HfMnAu4 (C2/m)

The starting structure is a guess, made by putting other elements into another crystal's structure, and relaxing or resizing it with learned potentials.

Method
We optimised the atoms and lattice with plane-wave r2SCAN in our DFT code, keeping the symmetry. For comparison we relaxed it with PBEsol (our DFT code), the machine-learned potential PET-OMat-S and the hybrid HISS (our DFT code).

Computing times, on virtual CPUs of a shared AMD EPYC server
Method | k-points | One run
r2SCAN (our DFT code) | 11×11×6 | 2 min on 2 CPUs
PBEsol (our DFT code) | 11×11×6 | 73 s on 2 CPUs
OFR2 (VASP) | 11×11×6 | not given
r2SCAN+rVV10 (our DFT code) | 11×11×6 | 98 s on 2 CPUs
HISS (our DFT code) | 9×9×5 | 57 s on 12 CPUs
HSE06 (our DFT code) | 9×9×5 | 57 s on 12 CPUs
PET-OMat-S | n/a | under 1 s on 1 CPU
PBEsol+DMFT (w2dynamics) | 10×10×6 | not given
One run is the wall time to compute the 6-atom cell from scratch, at fixed geometry with those k-points, plus any analysis of its bands, orbitals and charges, which differs between methods. DMFT's k-points and times are for primitive cells, which can have fewer atoms, and one run covers its bands and all the iterations of its loop.

The formation energy's elemental references include antiferromagnetic fcc Mn. HISS tends to make a metal's bands too wide and its moments too large, so a GGA is often nearer to measurement. HISS is a doubly range-separated hybrid on PBE, with exact exchange only at middle range. The density of states is a broadened average over interpolated bands, and can be 20% or more from the value at the Fermi level itself. Bulk HfMnAu4 was computed with parallel spins. At its relaxed geometry under PBEsol, the lower of two antiparallel starts ends within 15 meV per magnetic atom, so the true order is left open.

Structure
The crystal is monoclinic, C2/m (No. 12), with a = 9.350 Å, b = 3.519 Å, c = 6.933 Å, β = 111.4°. Its sites are Mn 2c (0, 0, 1/2); Hf 2a (0, 0, 0); Au 4i (0.336, 0, 0.171), 4i (0.662, 0, 0.335).

Properties
Formation energy (eV/atom): r2SCAN gives −0.472, PBEsol gives −0.338, PET-OMat-S gives −0.383
Spin moment per atom (μB): r2SCAN gives 0.74, PBEsol gives 0.70, HISS gives 0.78
Volume per atom (Å³): r2SCAN gives 17.70, PBEsol gives 17.12, PET-OMat-S gives 17.83, HISS gives 17.89
Bulk modulus (GPa): PBEsol gives 159, PET-OMat-S gives 135
Density of states at E_F (states/eV per atom): r2SCAN gives 0.32, PBEsol gives 0.38, HISS gives 0.25
Shear modulus (GPa): PBEsol gives 49, PET-OMat-S gives 44
Debye temperature from elasticity (K): PBEsol gives 225, PET-OMat-S gives 213

It has no band gap in r2SCAN. It has none in HISS or HSE06 either. Dynamical mean-field theory (PBEsol+DMFT in w2dynamics; U = 6 eV and J = 0.76 eV on Mn d) describes the paramagnet at 600 K. Such results depend on U and J. The paramagnet is a bad metal, in which d electrons of Mn scatter too strongly to form quasiparticles, so it has no mass enhancement. It has unscreened d moments of up to 3.9 μB.

Stability
At 0 K, r2SCAN finds no imaginary vibration at the zone centre.